Relaxed structures from a DFT study of the reaction Si-H + H2O → Si-OH + H2 of one molecule with one Si-H bond in hydrogenated amorphous silicon carbonitride (SiCN:H) with 39% H (modelled as Si36N22C28H54)

They can include metastable forms, forms that only their symmetry keeps from distorting, and reference structures, such as a clean host or a free molecule. Many lattices were held, and may come from another functional. Learned potentials proposed many of the starting structures, and made any amorphous part.

A cell of the film with the gas or its products, at a minimum along the reaction's path (28 C, 56 H, 22 N, 1 O and 36 Si atoms), relaxed in r2SCAN+rVV10:
143
Lattice="11.2074 -0.1609 0 -0.1613 11.5685 -0.4409 -0.002 -0.445 11.0987" pbc="T T T"
C 0.89 8.026 -0.28
C 5.457 8.375 -0.307
Si 3.651 2.168 -0.073
H 0.009 8.595 0.05
N 8.042 6.85 0.138
N 3.239 3.862 0.169
N 6.452 10.985 0.18
C 5.54 2.426 0.294
H 0.622 5.711 0.259
Si 4.564 6.889 0.36
Si 7.369 5.293 0.5
H 1.43 4.444 0.618
H 1.416 7.63 0.583
H 6.203 0.333 0.701
O 0.538 4.853 0.697
N 5.613 5.493 0.655
H 9.981 10.691 0.659
N 8.976 10.59 0.765
Si 2.781 11.061 0.794
H 8.478 7.329 0.922
Si 4.786 4.025 1.031
Si 5.716 9.676 0.952
H 5.807 1.848 1.19
N 3.111 1.227 1.275
H 0.559 11.294 1.375
N 4.213 10.267 1.613
H 2.913 8.121 1.665
H 0.27 2.205 1.887
C 3.574 7.279 1.872
C 1.344 10.766 1.924
N 6.978 9.129 1.984
H 1.053 9.711 2.015
H 9.11 4.621 2.147
C 8.016 4.69 2.144
H 2.956 6.406 2.114
Si 8.485 9.895 2.313
H 7.624 3.686 2.364
H 0.339 4.708 2.5
H 6.818 8.275 2.514
H 9.434 8.786 2.621
H 10.37 10.985 2.571
C 4.16 3.659 2.723
H 4.163 7.547 2.746
Si 3.398 1.954 2.89
H 3.421 4.436 2.956
H 7.7 5.349 2.962
H 5.677 1.284 3.265
Si 0.37 2.544 3.333
Si 4.4 10.759 3.284
N 0.38 4.252 3.421
H 4.928 3.708 3.497
C 4.727 1 3.738
H 1.213 7.219 3.7
H 5.714 7.479 3.798
N 8.411 10.851 3.87
H 9.334 2.14 3.977
Si 1.692 -0.146 4.122
C 1.923 1.767 4.06
H 3.809 6.14 4.095
N 10.22 1.692 4.213
N 5.748 10.114 4.245
N 2.917 10.548 4.201
Si 10.157 -0.036 4.314
H 7.12 1.938 4.627
C 1.275 6.843 4.733
N 0.173 11.152 4.791
H 5.106 4.73 4.867
Si 0.481 5.136 4.884
Si 5.675 8.489 4.893
H 9.356 5.767 4.964
Si 7.059 11.106 4.967
Si 3.094 6.817 5.175
H 8.127 8.231 5.25
H 0.713 7.556 5.352
C 6.808 1.391 5.526
Si 4.949 1.314 5.555
C 9.996 5.183 5.637
C 3.975 8.41 5.723
Si 2.167 2.569 5.802
H 9.532 4.199 5.772
Si 3.352 10.207 5.832
N 1.502 4.183 5.917
C 7.26 7.985 5.88
H 7.263 4.591 5.976
H 7.203 6.891 5.975
Si 4.838 4.415 6.287
C 3.984 2.686 6.386
H 9.479 1.938 6.513
H 10.007 5.686 6.61
N 4.629 -0.054 6.662
H 0.132 2.197 6.839
C 6.667 4.187 6.806
C 3.635 5.837 6.787
Si 0.689 -0.096 6.939
C 7.24 10.688 6.86
C 1.084 1.706 7.083
Si 7.185 2.38 7.061
C 2.014 10.459 7.103
Si 2.022 5.05 7.327
Si 4.138 7.538 7.345
H 1.574 9.47 7.252
H 10.088 9.753 7.386
C 8.933 1.907 7.463
Si 7.132 8.897 7.508
H 1.059 6.159 7.591
C 10.281 10.816 7.594
H 6.935 4.782 7.686
Si 5.804 -0.134 7.956
N 5.615 8.164 7.982
Si 8.784 0.159 8.17
Si 4.408 2.315 8.214
H 9.469 2.515 8.201
C 6.104 1.633 8.402
H 10.722 10.823 8.607
N 2.004 3.992 8.715
N 3.207 8.154 8.728
H 0.643 8.843 8.66
Si 2.909 11.067 8.71
Si 1.534 2.297 8.773
N 4.624 3.892 8.901
C 4.718 10.627 8.924
H 6.88 6.271 9.106
H 9.064 8.617 9.181
C 3.09 1.36 9.289
H 5.546 4.131 9.25
H 7.913 4.104 9.313
Si 4.747 8.817 9.316
C 7.989 8.848 9.273
H 3.209 6.656 9.609
Si 1.774 8.671 9.597
H 0.423 2.101 9.747
Si 3.268 4.363 9.832
C 8.317 0.486 10.008
Si 6.931 1.905 10.076
Si 7.148 7.353 10.089
H 5.104 -0.326 10.238
H 0.505 6.751 10.208
N 2.319 10.218 10.224
C 7.847 3.576 10.273
N 3.365 5.948 10.332
H 9.224 0.954 10.432
H 8.901 3.353 10.516
Si 7.946 10.417 10.472

A cell of the film with the gas or its products, at a minimum along the reaction's path (28 C, 56 H, 22 N, 1 O and 36 Si atoms), relaxed in r2SCAN+rVV10:
143
Lattice="11.2074 -0.1609 0 -0.1613 11.5685 -0.4409 -0.002 -0.445 11.0987" pbc="T T T"
C 5.656 8.31 -0.292
C 1.041 7.945 -0.187
Si 3.737 2.117 -0.013
H 0.134 8.505 0.09
N 6.553 10.98 0.236
C 5.633 2.382 0.342
N 3.315 3.795 0.266
N 8.167 6.835 0.27
Si 4.707 6.845 0.397
Si 7.469 5.261 0.569
N 5.72 5.436 0.701
H 1.56 7.625 0.711
H 6.26 0.304 0.787
H 10.086 10.811 0.75
Si 2.902 10.986 0.848
N 9.084 10.689 0.856
Si 5.861 9.635 0.987
Si 4.877 3.972 1.08
H 8.431 7.307 1.133
H 5.916 1.816 1.239
N 3.225 1.153 1.331
H 0.677 11.172 1.42
N 4.346 10.193 1.659
H 3.074 8.077 1.759
H 0.367 2.158 1.915
C 3.759 7.25 1.932
N 7.131 9.124 2.032
C 1.472 10.678 1.985
H 1.205 9.618 2.091
C 8.101 4.632 2.21
H 3.172 6.358 2.18
H 9.196 4.584 2.25
H 7.721 3.618 2.398
Si 8.617 9.928 2.372
H 0.639 4.706 2.535
H 6.958 8.303 2.61
H 10.511 11.044 2.629
H 9.593 8.836 2.656
C 4.308 3.587 2.785
H 4.373 7.513 2.791
Si 3.518 1.891 2.938
H 7.752 5.267 3.035
H 3.596 4.371 3.068
H 5.788 1.221 3.321
Si 4.524 10.692 3.336
Si 0.499 2.505 3.358
N 0.542 4.226 3.424
H 5.107 3.597 3.527
H 1.342 7.196 3.741
Si 1.645 11.363 3.731
C 4.837 0.931 3.789
H 5.887 7.434 3.879
N 8.54 10.86 3.935
C 2.032 1.715 4.096
H 9.465 2.163 4.066
H 3.924 6.1 4.143
N 10.353 1.713 4.285
N 5.882 10.069 4.303
N 3.034 10.491 4.256
Si 10.283 -0.022 4.383
H 7.208 1.91 4.679
C 1.399 6.81 4.769
N 0.286 11.117 4.848
H 5.163 4.661 4.904
Si 0.609 5.104 4.911
H 9.475 5.724 4.917
Si 5.823 8.451 4.97
Si 7.178 11.085 5.029
Si 3.216 6.776 5.228
H 8.28 8.241 5.31
H 0.829 7.514 5.391
Si 5.045 1.257 5.607
C 6.902 1.359 5.578
C 10.099 5.142 5.607
H 9.63 4.162 5.743
Si 2.259 2.518 5.848
C 4.107 8.359 5.775
Si 3.468 10.15 5.89
N 1.597 4.139 5.963
H 7.322 4.549 6.013
C 7.424 7.986 5.952
H 7.394 6.894 6.071
Si 4.911 4.352 6.324
C 4.065 2.622 6.435
H 9.564 1.945 6.558
H 10.091 5.659 6.574
N 4.74 -0.108 6.721
C 6.732 4.137 6.845
C 3.728 5.793 6.836
H 0.219 2.133 6.881
C 7.364 10.687 6.924
Si 0.802 -0.143 6.997
C 1.18 1.66 7.131
Si 7.263 2.349 7.111
C 2.121 10.397 7.158
H 1.675 9.409 7.306
Si 2.111 5.003 7.388
Si 4.282 7.493 7.402
C 9.024 1.907 7.511
H 10.176 9.741 7.458
H 1.141 6.113 7.634
Si 7.284 8.901 7.581
H 6.995 4.742 7.714
C 10.389 10.802 7.659
Si 5.912 -0.17 8.02
N 5.756 8.188 8.009
Si 8.897 0.164 8.233
H 9.554 2.532 8.24
Si 4.468 2.236 8.268
C 6.189 1.602 8.456
H 5.835 5.994 8.747
H 0.785 8.731 8.715
H 10.835 10.806 8.67
Si 1.61 2.246 8.826
N 2.044 3.954 8.792
N 3.359 8.093 8.796
Si 3.002 11.002 8.774
O 7.716 6.373 8.859
N 4.638 3.778 8.997
H 5.171 5.849 9.028
H 8.551 5.915 9.033
C 4.821 10.597 8.99
H 5.567 4.011 9.325
H 9.221 8.751 9.257
C 3.156 1.293 9.352
H 7.924 4.067 9.356
Si 4.894 8.786 9.363
C 8.145 8.965 9.388
H 3.292 6.585 9.691
Si 1.908 8.579 9.668
H 0.487 2.041 9.787
Si 3.298 4.293 9.941
C 8.428 0.529 10.068
Si 7.014 1.888 10.129
Si 7.427 7.414 10.161
H 5.193 -0.348 10.301
C 7.932 3.561 10.327
N 2.427 10.141 10.283
N 3.459 5.886 10.421
H 0.71 6.597 10.383
H 9.325 1.024 10.479
H 8.994 3.327 10.507
Si 8.064 10.49 10.553

A cell of the film after the reaction, with the volatile product taken out (28 C, 54 H, 22 N, 1 O and 36 Si atoms), relaxed in r2SCAN+rVV10:
141
Lattice="11.2074 -0.1609 0 -0.1613 11.5685 -0.4409 -0.002 -0.445 11.0987" pbc="T T T"
C 5.597 8.349 -0.263
C 1.044 7.972 -0.184
Si 3.767 2.148 -0.018
H 0.129 8.512 0.103
N 3.373 3.833 0.23
N 8.17 6.849 0.228
C 5.666 2.389 0.346
N 6.576 10.97 0.251
Si 4.703 6.856 0.404
Si 7.494 5.281 0.576
H 6.293 0.305 0.737
N 5.748 5.46 0.706
H 1.573 7.653 0.708
H 10.105 10.64 0.708
N 9.097 10.582 0.825
Si 2.898 11.028 0.845
H 8.63 7.308 1.01
Si 5.839 9.652 1.007
Si 4.915 3.992 1.072
H 5.939 1.819 1.244
N 3.235 1.193 1.326
H 0.679 11.263 1.426
N 4.329 10.226 1.665
H 3.076 8.083 1.76
H 0.405 2.198 1.901
C 3.739 7.236 1.932
N 7.1 9.108 2.041
C 1.463 10.737 1.978
H 1.17 9.682 2.066
C 8.113 4.702 2.243
H 3.129 6.357 2.166
H 9.207 4.667 2.305
H 7.744 3.686 2.448
Si 8.604 9.881 2.368
H 0.599 4.728 2.552
H 6.942 8.253 2.571
H 10.493 10.973 2.621
H 9.556 8.771 2.671
C 4.326 3.611 2.774
H 4.349 7.479 2.8
Si 3.53 1.92 2.937
H 3.617 4.402 3.047
H 7.74 5.349 3.047
H 5.796 1.232 3.321
Si 4.515 10.715 3.34
Si 0.506 2.519 3.352
N 0.525 4.24 3.438
H 5.119 3.624 3.523
C 4.843 0.952 3.791
H 1.328 7.215 3.761
H 5.848 7.433 3.873
N 8.532 10.837 3.922
H 9.46 2.133 3.992
C 2.043 1.744 4.099
H 3.898 6.111 4.147
Si 1.809 -0.173 4.173
N 10.347 1.689 4.232
N 5.866 10.071 4.301
N 3.029 10.516 4.259
Si 10.277 -0.045 4.36
H 7.229 1.892 4.675
C 1.383 6.824 4.789
N 0.287 11.14 4.842
H 5.154 4.704 4.894
Si 0.605 5.113 4.927
H 9.465 5.72 4.982
Si 5.794 8.451 4.961
Si 7.174 11.069 5.021
Si 3.203 6.792 5.237
H 8.246 8.192 5.316
H 0.814 7.525 5.414
Si 5.059 1.271 5.608
C 6.917 1.344 5.574
C 10.105 5.131 5.651
H 9.646 4.145 5.777
C 4.088 8.377 5.779
Si 2.278 2.538 5.851
H 7.342 4.496 5.922
Si 3.465 10.172 5.892
N 1.615 4.156 5.963
C 7.381 7.953 5.951
H 7.323 6.861 6.06
Si 4.932 4.373 6.314
C 4.088 2.644 6.432
H 9.588 1.899 6.548
H 10.111 5.629 6.628
N 4.745 -0.091 6.722
C 6.768 4.121 6.781
C 3.745 5.808 6.843
H 0.24 2.169 6.893
C 7.356 10.661 6.917
Si 0.804 -0.121 6.993
C 1.195 1.681 7.137
Si 7.294 2.341 7.096
C 2.125 10.429 7.161
H 1.681 9.443 7.32
Si 2.131 5.021 7.385
Si 4.258 7.511 7.406
H 10.203 9.724 7.432
C 9.045 1.873 7.5
H 7.026 4.76 7.623
H 1.161 6.128 7.633
Si 7.251 8.873 7.574
C 10.397 10.787 7.645
Si 5.919 -0.16 8.017
N 5.721 8.179 8.03
Si 8.899 0.128 8.219
H 9.592 2.481 8.23
Si 4.522 2.296 8.268
C 6.222 1.615 8.455
H 0.758 8.782 8.732
H 10.837 10.789 8.658
Si 1.647 2.273 8.828
N 2.094 3.972 8.781
N 3.327 8.129 8.789
Si 3.017 11.04 8.77
N 4.715 3.871 8.946
O 7.121 6.153 9.044
C 4.83 10.614 8.992
H 7.929 5.622 9.079
H 5.637 4.192 9.225
C 3.202 1.336 9.344
H 9.19 8.623 9.251
C 8.114 8.853 9.35
H 8.307 3.922 9.442
Si 4.862 8.803 9.372
H 3.35 6.628 9.655
Si 1.891 8.621 9.671
H 0.53 2.068 9.796
Si 3.366 4.336 9.903
C 8.434 0.464 10.054
Si 7.047 1.871 10.133
Si 7.294 7.373 10.177
H 5.202 -0.33 10.303
N 2.427 10.184 10.28
C 8.031 3.501 10.417
N 3.505 5.924 10.38
H 0.725 6.624 10.378
H 9.342 0.935 10.472
Si 8.067 10.411 10.534
H 9.002 3.167 10.823

A cell of the film after the reaction, with the volatile product taken out (28 C, 54 H, 22 N, 1 O and 36 Si atoms), relaxed in r2SCAN+rVV10:
141
Lattice="11.2074 -0.1609 0 -0.1613 11.5685 -0.4409 -0.002 -0.445 11.0987" pbc="T T T"
C 1.058 7.975 -0.185
C 5.611 8.361 -0.246
Si 3.791 2.15 -0.017
H 0.144 8.512 0.109
N 3.398 3.835 0.225
N 8.192 6.83 0.234
C 5.686 2.39 0.347
N 6.597 10.978 0.261
Si 4.726 6.857 0.411
Si 7.517 5.261 0.566
H 6.316 0.314 0.73
N 5.768 5.461 0.718
H 1.59 7.647 0.703
H 10.125 10.608 0.695
N 9.117 10.559 0.815
Si 2.912 11.038 0.848
H 8.669 7.286 1.005
Si 5.85 9.663 1.014
Si 4.935 3.995 1.078
H 5.962 1.82 1.245
N 3.249 1.202 1.328
H 0.692 11.272 1.422
H 3.091 8.092 1.747
N 4.341 10.24 1.669
H 0.412 2.201 1.907
C 3.748 7.243 1.931
N 7.112 9.109 2.044
C 1.474 10.745 1.976
H 1.182 9.69 2.064
C 8.134 4.683 2.237
H 3.132 6.368 2.164
H 9.228 4.631 2.292
Si 8.619 9.878 2.365
H 7.752 3.674 2.451
H 0.582 4.737 2.551
H 6.962 8.243 2.556
H 10.507 11.001 2.613
H 9.572 8.773 2.678
C 4.328 3.623 2.777
H 4.351 7.489 2.801
Si 3.542 1.931 2.938
H 3.608 4.411 3.027
H 7.777 5.34 3.04
H 5.809 1.248 3.319
Si 4.527 10.731 3.34
Si 0.518 2.527 3.356
N 0.547 4.248 3.439
H 5.109 3.652 3.539
C 4.858 0.968 3.792
H 1.339 7.218 3.757
H 5.852 7.44 3.868
N 8.546 10.844 3.915
H 9.475 2.155 4.013
C 2.057 1.752 4.1
H 3.928 6.111 4.146
Si 1.819 -0.163 4.169
N 10.361 1.703 4.244
N 5.878 10.081 4.298
N 3.04 10.53 4.256
Si 10.288 -0.031 4.358
H 7.249 1.897 4.675
C 1.401 6.828 4.784
N 0.299 11.149 4.84
H 5.201 4.715 4.918
Si 0.619 5.119 4.927
H 9.487 5.737 4.978
Si 5.803 8.46 4.951
Si 7.189 11.074 5.015
Si 3.22 6.794 5.225
H 8.256 8.212 5.31
H 0.838 7.531 5.413
Si 5.077 1.283 5.607
C 6.936 1.348 5.573
C 10.118 5.136 5.645
H 9.655 4.149 5.746
C 4.095 8.39 5.769
Si 2.297 2.546 5.852
H 7.376 4.5 5.94
C 7.391 7.96 5.941
Si 3.474 10.187 5.886
N 1.631 4.162 5.963
H 7.344 6.865 6.03
Si 4.965 4.384 6.339
C 4.111 2.656 6.436
H 9.613 1.903 6.556
H 10.111 5.612 6.632
N 4.759 -0.082 6.717
C 6.807 4.132 6.805
C 3.757 5.819 6.842
H 0.262 2.179 6.898
C 7.369 10.66 6.912
Si 0.818 -0.115 6.991
C 1.215 1.686 7.138
Si 7.315 2.34 7.098
C 2.14 10.435 7.161
H 1.696 9.448 7.316
Si 2.145 5.024 7.386
Si 4.233 7.53 7.393
H 10.222 9.724 7.422
C 9.063 1.872 7.504
H 1.176 6.132 7.636
Si 7.265 8.878 7.567
C 10.412 10.786 7.641
H 7.151 4.71 7.665
Si 5.934 -0.157 8.01
N 5.732 8.133 8.023
Si 8.916 0.129 8.22
H 9.595 2.487 8.241
Si 4.543 2.296 8.269
C 6.24 1.612 8.454
H 6.409 6.438 8.463
H 0.77 8.799 8.737
H 10.851 10.784 8.655
Si 1.671 2.274 8.83
N 2.124 3.973 8.778
N 3.335 8.136 8.789
Si 3.04 11.04 8.769
N 4.744 3.877 8.94
C 4.854 10.596 8.978
O 7.03 6.104 9.136
H 9.195 8.611 9.232
C 3.226 1.335 9.345
H 5.667 4.162 9.258
C 8.118 8.831 9.342
H 8.177 4.052 9.434
Si 4.881 8.788 9.378
H 3.361 6.633 9.661
Si 1.9 8.631 9.677
H 0.556 2.072 9.801
Si 3.394 4.338 9.901
C 8.451 0.457 10.054
Si 7.072 1.88 10.131
Si 7.319 7.347 10.201
H 5.24 -0.354 10.29
N 2.45 10.19 10.282
C 8.031 3.517 10.38
N 3.534 5.926 10.378
H 0.735 6.632 10.37
H 9.36 0.925 10.473
Si 8.08 10.401 10.531
H 9.049 3.226 10.69

A cell of the film with the gas or its products, at a minimum along the reaction's path (28 C, 56 H, 22 N, 1 O and 36 Si atoms), relaxed in r2SCAN+rVV10:
143
Lattice="11.2505 -0.0813 -0.3651 -0.0861 11.3931 0.3412 -0.3669 0.3356 11.7494" pbc="T T T"
Si 7.038 0.358 -0.073
H 9.222 2.781 0.047
C 9.501 3.843 0.061
Si 10.964 8.004 0.128
H 3.565 0.781 0.243
H 6.02 1.38 0.29
H 0.157 5.849 0.296
Si 4.009 6.283 0.352
Si 2.524 8.642 0.362
Si 5.427 8.96 0.384
H 9.264 9.574 0.472
N 9.468 8.607 0.692
Si 8.151 7.478 0.937
N 0.991 9.234 0.871
N 2.619 7.065 1.043
H 9.599 4.152 1.102
N -0.016 6.445 1.106
N 3.916 9.387 1.173
H 6.04 5.145 1.281
C 5.182 5.667 1.722
C 6.612 8.314 1.656
H 8.837 11.141 1.729
C 7.756 11.277 1.859
H 9.658 6.18 2.047
Si 1.349 6.657 2.146
H 7.739 0.746 2.191
H 4.607 4.914 2.28
N 8.729 6.536 2.288
Si 0.928 9.511 2.564
H 9.325 9.316 2.788
Si 7.103 9.768 2.778
H -0.061 10.581 2.793
Si 5.745 7.063 2.862
Si 3.947 9.276 2.948
H 10.994 4.582 3.002
N 0.542 7.921 3.12
H 2.095 1.055 3.252
N 2.136 5.644 3.269
H 4.139 3.001 3.384
N 2.406 9.882 3.395
H 5.291 11.319 3.448
H 10.076 0.904 3.457
H 9.392 4.15 3.582
N 4.218 7.631 3.6
C 5.437 10.237 3.588
H 1.778 4.775 3.659
C 8.646 9.193 3.652
C 10.456 4.167 3.856
Si 8.596 7.328 3.859
H 10.773 3.13 3.982
N 6.915 6.962 4.166
C 1.915 0.869 4.315
H 8.538 1.02 4.335
H 5.327 2.067 4.339
C 9.555 0.627 4.38
C 4.451 2.724 4.4
Si 3.068 6.575 4.438
H 0.914 1.254 4.532
H 6.073 4.894 4.602
H 5.478 10.068 4.674
Si 0.332 7.952 4.833
Si 9.561 10.163 4.926
Si 1.819 10.464 4.935
H 6.538 6.898 5.106
C 10.031 6.95 5.122
H 10.068 1.128 5.214
Si 3.026 1.952 5.288
Si 4.986 4.249 5.35
C 0.113 9.779 5.328
Si 10.528 5.165 5.43
N 1.918 7.458 5.404
N 1.929 3.242 5.556
N 3.651 5.386 5.575
O 6.875 0.967 5.766
H 1.013 2.887 5.822
H 6.135 0.407 6.067
H 8.282 4.507 6.119
H 7.607 0.749 6.364
Si 2.326 4.604 6.495
H 7.926 9.273 6.546
C 9.279 4.452 6.581
C 9.007 9.489 6.602
C 2.443 9.971 6.624
N 0.762 5.244 6.719
H 6.399 2.94 6.757
H 9.499 3.39 6.771
Si 9.902 7.822 6.841
H 5.009 10.621 6.761
N 3.588 1.333 6.854
C 5.593 3.648 7.016
Si 2.128 8.069 7
H 6.785 6.031 7.086
Si 0.64 9.973 7.146
Si 3.713 10.983 7.433
H 0.684 5.929 7.475
H 8.955 0.562 7.587
H 4.269 7.445 7.651
C 0.436 8.213 7.813
Si 4.241 2.674 7.852
H 6.41 8.354 7.971
Si 6.36 4.985 8.075
Si 9.334 10.536 8.105
C 3.032 4.123 8.152
Si 9.253 5.273 8.246
N 9.027 7.02 8.15
C 3.328 7.412 8.22
H 6.406 11.149 8.472
H 2.15 3.778 8.717
C -0.05 10.665 8.745
H 10.547 4.992 8.947
N 6.055 8.565 8.905
H 6.057 1.74 9.02
H 8.006 3.416 9.1
C 7.831 4.503 9.126
Si 3.607 5.674 9.084
N 3.814 10.442 9.073
N 5.343 5.802 9.216
H 0.279 11.62 9.169
C 5.003 1.839 9.311
Si 0.464 8.946 9.53
C 8.443 9.775 9.55
Si 6.628 10.112 9.508
Si 3.515 8.733 9.573
Si 8.871 7.917 9.676
Si 5.94 7.232 10.033
H 4.987 2.542 10.154
N 10.54 8.123 10.188
Si 4.255 11.607 10.299
N 1.982 8.926 10.381
H 8.956 10.252 10.391
H 2.494 1.692 10.471
H 7.66 1.349 10.766
C 3 5.386 10.842
Si 7.756 5.064 10.905
H 1.902 5.372 10.893
C 7.65 6.979 10.9
C 2.888 0.805 10.989
H 3.335 4.356 11.043
C 4.531 7.93 11.007
C 5.736 10.703 11.086
H 10.108 4.26 11.32
H 1.976 11.494 11.437
H 6.512 4.556 11.544

A cell of the film with the gas or its products, at a minimum along the reaction's path (28 C, 56 H, 22 N, 1 O and 36 Si atoms), relaxed in r2SCAN+rVV10:
143
Lattice="11.2505 -0.0813 -0.3651 -0.0861 11.3931 0.3412 -0.3669 0.3356 11.7494" pbc="T T T"
Si 6.974 0.356 -0.157
H 9.164 2.776 -0.018
C 9.447 3.838 -0.014
Si 10.913 8 0.046
H 3.487 0.765 0.143
H 5.941 1.356 0.228
H 0.105 5.844 0.219
Si 3.956 6.282 0.263
Si 2.474 8.64 0.275
Si 5.375 8.957 0.295
H 9.21 9.564 0.364
N 9.418 8.604 0.613
N 0.942 9.231 0.788
Si 8.102 7.473 0.853
H 9.55 4.155 1.024
N -0.068 6.443 1.027
N 2.567 7.063 0.956
N 3.865 9.385 1.088
H 5.984 5.141 1.198
C 5.126 5.665 1.636
C 6.56 8.31 1.568
H 8.789 11.124 1.619
C 7.711 11.267 1.763
H 9.606 6.176 1.967
H 7.707 0.739 2.093
Si 1.299 6.659 2.064
H 4.547 4.915 2.194
N 8.677 6.532 2.206
Si 0.876 9.514 2.48
H 9.275 9.314 2.72
Si 7.054 9.763 2.687
H -0.115 10.583 2.707
Si 5.692 7.061 2.773
H 10.957 4.558 2.927
Si 3.894 9.281 2.862
N 0.494 7.925 3.038
H 1.975 1.082 3.183
N 2.089 5.647 3.187
H 4.121 2.952 3.299
N 2.354 9.894 3.311
H 5.233 11.325 3.308
H 9.676 0.979 3.41
H 9.342 4.164 3.499
N 4.168 7.636 3.514
C 5.387 10.25 3.49
H 1.729 4.779 3.58
C 8.587 9.185 3.576
C 10.405 4.16 3.78
Si 8.541 7.321 3.778
H 10.698 3.117 3.916
N 6.86 6.948 4.08
C 1.825 0.875 4.248
H 5.258 2.013 4.295
C 4.399 2.696 4.33
C 9.327 0.61 4.38
Si 3.02 6.579 4.353
H 8.268 0.884 4.485
H 0.822 1.241 4.497
H 6.031 4.867 4.509
H 5.418 10.118 4.581
Si 0.277 7.956 4.751
Si 9.486 10.152 4.866
Si 1.758 10.469 4.851
H 6.475 6.914 5.019
C 9.981 6.947 5.04
H 9.868 1.137 5.174
Si 2.95 1.95 5.214
C 0.048 9.79 5.248
Si 4.937 4.238 5.26
N 1.869 7.463 5.318
Si 10.481 5.164 5.352
N 1.872 3.258 5.462
N 3.612 5.384 5.485
H 0.953 2.911 5.728
H 8.242 4.508 6.044
Si 2.279 4.611 6.408
C 9.239 4.445 6.504
H 7.873 9.254 6.497
C 8.953 9.478 6.542
C 2.396 9.976 6.534
N 0.718 5.254 6.637
H 4.992 10.694 6.65
H 6.378 2.933 6.685
H 9.457 3.382 6.696
N 3.51 1.34 6.779
Si 9.854 7.818 6.766
C 5.55 3.625 6.928
Si 2.081 8.076 6.913
H 6.74 6.01 6.995
Si 0.59 9.98 7.068
Si 3.688 10.986 7.326
H 0.642 5.949 7.385
O 8.936 0.749 7.539
H 7.983 0.897 7.461
H 4.224 7.449 7.564
C 0.391 8.213 7.729
Si 4.18 2.665 7.769
H 6.371 8.347 7.886
Si 6.319 4.974 7.995
Si 9.285 10.546 8.031
C 2.99 4.126 8.06
N 8.984 7.008 8.074
C 3.281 7.412 8.13
Si 9.213 5.262 8.17
H 6.346 11.144 8.378
H 2.107 3.779 8.624
C -0.108 10.662 8.665
N 6.007 8.558 8.816
H 10.502 4.98 8.877
H 6 1.765 8.978
H 7.972 3.406 9.024
C 7.786 4.491 9.046
Si 3.56 5.676 8.994
N 3.773 10.437 8.972
N 5.297 5.796 9.126
H 0.204 11.622 9.09
C 4.938 1.842 9.238
Si 0.413 8.949 9.447
Si 6.579 10.105 9.421
Si 3.466 8.735 9.482
C 8.391 9.764 9.463
Si 8.823 7.912 9.594
Si 5.892 7.228 9.946
H 4.89 2.539 10.085
N 10.492 8.119 10.107
Si 4.197 11.597 10.206
N 1.935 8.926 10.295
H 8.902 10.251 10.3
H 2.421 1.668 10.365
H 7.576 1.376 10.684
C 2.947 5.387 10.75
Si 7.705 5.057 10.825
H 1.849 5.378 10.796
C 7.599 6.972 10.818
C 2.821 0.786 10.887
H 10.198 0.963 10.881
C 4.48 7.927 10.918
H 3.276 4.355 10.951
C 5.683 10.699 10.996
H 10.702 0.464 11.117
H 10.054 4.245 11.241
H 1.914 11.469 11.327
H 6.458 4.549 11.46
